Relaxed surfaces of AgSrAsO4 (Cmcm)

Miller indices refer to the conventional cell with roughly a = 6.2 Å, b = 9.8 Å, c = 7.3 Å. A slab's termination, or an adsorbate's site, needn't be the most stable one. Unless it was free, the lattice is the bulk crystal's, which may come from another functional.

A (111) slab (12 Ag, 12 As, 48 O and 12 Sr atoms), relaxed in r2SCAN with the first 30 atoms held:
84
Lattice="9.1996 0 0 -3.067 11.0203 0 0 0 27.9863" pbc="T T F"
Sr 2.822 0.785 11.895
Sr 1.288 6.295 11.895
Ag -0.191 2.621 12.167
O -0.892 5.102 12.181
Ag -1.724 8.131 12.167
O -2.425 10.612 12.181
O 1.874 2.664 13.202
O 5.728 5.389 13.184
O 0.34 8.174 13.202
O 4.194 10.899 13.184
As 7.318 4.974 13.561
As 5.784 10.484 13.561
O 2.348 5.307 13.934
O 0.814 10.817 13.934
Sr 5.644 1.571 13.993
Sr 4.11 7.081 13.993
O 7.406 3.345 14.052
O 5.872 8.855 14.052
As 2.436 3.678 14.425
As 0.903 9.188 14.425
O 0.214 0.478 14.784
O 4.026 3.263 14.802
O -1.319 5.988 14.784
O 2.492 8.773 14.802
Ag 2.278 0.52 15.819
O 1.446 3.549 15.806
Ag 0.745 6.031 15.819
O -0.088 9.059 15.806
Sr 8.465 2.356 16.091
Sr 6.932 7.866 16.091
O 2.48 3.516 7.925
O 0.669 8.384 7.928
Ag 4.103 2.24 8.095
Sr 2.591 9.735 8.341
Ag 1.524 6.221 8.353
O 5.786 1.101 8.799
O 3.48 7.374 8.823
O -1.656 9.484 8.989
O 0.243 4.369 9.138
As -0.191 8.8 9.337
As 1.703 3.557 9.429
Sr 9.165 0.096 9.844
O 5.742 3.646 9.827
Sr 7.403 5.406 9.867
O 1.547 1.986 10.058
O 4.337 9.511 10.05
As 6.084 2.046 10.207
As 4.314 7.803 10.225
O 0.813 9.93 10.169
O -0.319 7.382 10.268
O 5.827 7.144 10.462
O 7.706 1.86 10.552
O 2.474 4.535 10.586
O 5.118 1.565 11.514
Ag 4.407 4.56 11.604
O 3.39 7.534 11.639
Ag 2.585 9.884 11.839
Ag 4.101 9.788 16.147
O 6.364 1.117 16.347
Ag 5.347 4.092 16.382
O 4.636 7.086 16.472
O 7.28 4.116 17.4
O 2.048 6.791 17.434
O 3.927 1.507 17.524
O 0.874 1.27 17.719
As 5.44 0.849 17.761
As 3.67 6.605 17.78
O 5.874 9.741 17.818
O -0.993 6.666 17.928
O 2.35 10.161 17.936
Sr 2.35 3.246 18.12
Sr 0.589 8.555 18.143
O 4.012 5.005 18.16
As -1.149 5.094 18.557
As -2.322 10.872 18.65
O 0.311 4.283 18.849
O -0.857 10.188 18.998
O 6.274 1.278 19.163
O 3.968 7.551 19.187
Ag 8.229 2.43 19.633
Sr 4.096 9.936 19.645
Ag 5.651 6.412 19.892
O 9.085 0.267 20.058
O 7.274 5.135 20.061

A (111) slab (6 Ag, 6 As, 24 O and 6 Sr atoms), relaxed in r2SCAN with the first 17 atoms held:
42
Lattice="5.7196 0 0 2.4666 8.8628 0 0 0 27.7149" pbc="T T F"
Ag 2.576 5.339 11.624
O 5.154 5.349 11.61
Sr 5.72 2.929 11.895
O 0.565 0.509 12.181
Ag 3.144 0.519 12.167
O 3.656 2.519 13.202
O 2.064 6.963 13.184
As 2.89 8.383 13.561
O 1.237 3.685 13.934
Sr 5.72 5.858 13.993
O 4.483 8.032 14.052
As 2.83 3.333 14.425
O 5.317 0.334 14.784
O 3.656 4.753 14.802
O 2.688 2.344 15.806
Ag 5.829 2.334 15.819
Sr 5.72 8.787 16.091
O 3.179 2.73 7.862
Ag 5.426 2.213 7.99
Sr 2.117 4.928 8.33
O 1.364 1.059 9.046
O 5.455 4.366 8.991
As 2.679 2.077 9.353
O 3.69 6.388 9.506
O 6.476 6.739 9.521
As 5.193 5.732 9.948
O 3.975 1.311 10.137
Sr 2.388 8.354 10.14
O 2.141 3.405 10.292
O 6.151 6.435 16.272
O 5.278 3.99 17.185
As 6.123 5.365 17.585
O 4.761 1.078 17.781
O 4.004 8.781 17.859
O 2.02 5.046 17.988
Ag 3.176 6.817 18.032
Sr 3.288 3.03 18.255
As 0.426 0.868 18.776
O 5.318 6.078 18.905
O 1.18 2.294 19.15
Ag 6.627 7.549 19.633
O 5.638 0.028 20.153

A (010) slab (6 Ag, 6 As, 24 O and 6 Sr atoms), relaxed in r2SCAN:
42
Lattice="6.1001 0 0 0 7.2055 0 0 0 29.8746" pbc="T T F"
O 0 3.974 7.881
O 0 6.834 7.881
Ag 0 1.801 8.14
As 0 5.404 8.754
O 1.38 5.404 9.798
O 4.72 5.404 9.798
Sr 3.05 3.636 10.169
Sr 3.05 7.173 10.169
O 1.389 1.801 10.511
O 4.711 1.801 10.511
As 0 1.801 11.502
Ag 0 5.404 11.913
O 0 0.435 12.494
O 0 3.167 12.494
O 3.05 4.031 12.55
O 3.05 6.778 12.55
Ag 3.05 1.801 13.144
As 3.05 5.404 13.527
O 1.691 5.404 14.549
O 4.409 5.404 14.549
Sr 0 0 14.937
Sr 0 3.603 14.937
O 1.691 1.801 15.325
O 4.409 1.801 15.325
As 3.05 1.801 16.348
Ag 3.05 5.404 16.73
O 3.05 0.428 17.325
O 3.05 3.175 17.325
O 0 4.038 17.38
O 0 6.77 17.38
Ag 0 1.801 17.962
As 0 5.404 18.372
O 1.389 5.404 19.363
O 4.711 5.404 19.363
Sr 3.05 0.033 19.705
Sr 3.05 3.57 19.705
O 1.38 1.801 20.077
O 4.72 1.801 20.077
As 0 1.801 21.121
Ag 0 5.404 21.734
O 0 0.372 21.993
O 0 3.231 21.993

A (112) slab (8 Ag, 8 As, 32 O and 8 Sr atoms), relaxed in r2SCAN with the first 28 atoms held:
56
Lattice="5.7196 0 0 -0.7864 12.5872 0 0 0 27.9799" pbc="T T F"
O 4.53 7.116 11.418
O 0.45 10.558 11.733
Ag -0.109 3.931 11.965
O 3.032 3.917 11.975
O 2.064 1.311 12.119
As 2.043 10.062 12.079
Sr 0 0 12.513
Sr 2.467 6.294 12.513
As 2.89 2.525 12.947
O 2.869 11.276 12.907
O 1.901 8.67 13.051
Ag 5.043 8.656 13.06
O 4.483 2.029 13.293
O 0.403 5.472 13.608
O 2.064 2.884 14.372
O 3.703 6.326 14.687
O -0.221 12.273 14.929
Ag 2.357 12.287 14.92
As 5.296 5.831 15.033
O 4.53 9.667 15.073
Sr 0 2.062 15.467
Sr 2.467 8.356 15.467
O 0.403 7.045 15.861
As -0.363 10.881 15.901
Ag 2.576 4.425 16.014
O 5.154 4.439 16.005
O 1.23 10.385 16.247
O 3.656 1.24 16.562
O 0.661 0.284 8.45
O 3.977 2.041 8.511
O 4.042 5.94 9.087
O 0.064 8.17 9.185
As 5.31 1.348 9.26
Sr 2.582 3.879 9.491
Ag 2.449 7.718 9.454
Sr 4.947 10.497 9.575
Ag 2.427 0.43 9.864
As 5.271 6.737 9.947
O 0.483 2.595 9.993
O 0.957 5.803 10.244
O 4.648 0.192 10.366
O 2.834 9.736 10.605
O 4.566 11.207 17.374
O 3.538 8.164 17.614
O 1.509 2.553 17.735
As 2.915 1.619 18.033
O 1.983 5.761 17.986
Ag 0.039 7.926 18.116
Sr 2.453 10.447 18.405
Ag 0.018 0.638 18.526
Sr -0.115 4.477 18.489
As 2.876 7.008 18.72
O 2.402 0.186 18.795
O 4.144 2.416 18.893
O 4.209 6.315 19.469
O 1.806 8.072 19.53

A (021) slab (12 Ag, 12 As, 48 O and 12 Sr atoms), relaxed in r2SCAN with the first 30 atoms held:
84
Lattice="9.1996 0 0 4.0449 11.5102 0 0 0 27.4506" pbc="T T F"
Sr 7.666 3.772 11.717
Sr 9.689 9.527 11.717
O 3.896 5.097 11.972
O 5.918 10.852 11.972
Ag 4.301 1.722 12.201
Ag 6.323 7.477 12.201
O 8.308 1.755 13.051
O 9.428 4.943 13.051
O 10.331 7.511 13.051
O 11.451 10.698 13.051
O 6.048 4.34 13.504
As 4.458 4.899 13.549
O 8.071 10.095 13.504
As 6.481 10.654 13.549
Sr 1.288 2.78 13.725
Sr 3.311 8.535 13.725
As 7.318 0.661 13.902
O 5.728 1.22 13.947
As 9.34 6.416 13.902
O 7.75 6.975 13.947
O 2.348 0.617 14.4
O 3.468 3.805 14.4
O 4.37 6.372 14.4
O 5.491 9.56 14.4
Ag 7.475 3.839 15.249
Ag 9.498 9.594 15.249
O 7.88 0.464 15.479
O 9.903 6.219 15.479
Sr 4.11 1.789 15.734
Sr 6.133 7.544 15.734
O 6.188 1.094 8.074
O 8.48 6.631 8.072
Ag 9.501 4.541 8.241
Sr 8.554 0.358 8.351
Ag 10.681 6.981 8.428
O 2.352 3.594 8.904
O 3.676 6.949 8.946
O 1.712 0.893 8.961
O 4.399 9.652 8.959
Sr 4.457 4.678 9.619
As 5.895 1.042 9.717
O 9.086 2.666 9.686
As 7.97 6.647 9.708
Sr 6.662 10.315 9.733
As 1.575 2.37 9.784
As 3.652 8.404 9.843
O 6.528 5.833 10.016
O 11.214 8.737 10.03
O 4.621 0.057 10.266
O 7.887 8.242 10.292
O 7.264 0.272 10.369
O 5.698 2.607 10.387
O 9.086 5.712 10.558
Ag 11.129 5.825 11.31
O 2.111 2.363 11.386
O 4.37 8.268 11.374
Ag 9.119 0.029 11.473
Ag 4.68 11.286 15.978
O 9.429 3.047 16.077
Ag 2.67 5.49 16.14
O 11.688 8.952 16.065
O 4.713 5.603 16.892
O 8.101 8.709 17.064
O 6.535 11.044 17.081
O 5.912 3.074 17.159
O 9.178 11.258 17.185
O 2.585 2.578 17.42
O 7.271 5.483 17.434
As 10.146 2.911 17.608
Sr 7.136 1 17.717
As 5.829 4.669 17.743
As 12.224 8.945 17.667
As 7.904 10.273 17.733
Sr 9.342 6.638 17.832
O 4.712 8.649 17.765
O 9.399 1.664 18.492
O 10.123 4.366 18.505
O 11.447 7.721 18.546
O 12.086 10.422 18.489
Ag 3.118 4.335 19.022
Sr 5.244 10.957 19.1
Ag 4.298 6.774 19.21
O 5.319 4.684 19.379
O 7.611 10.221 19.377
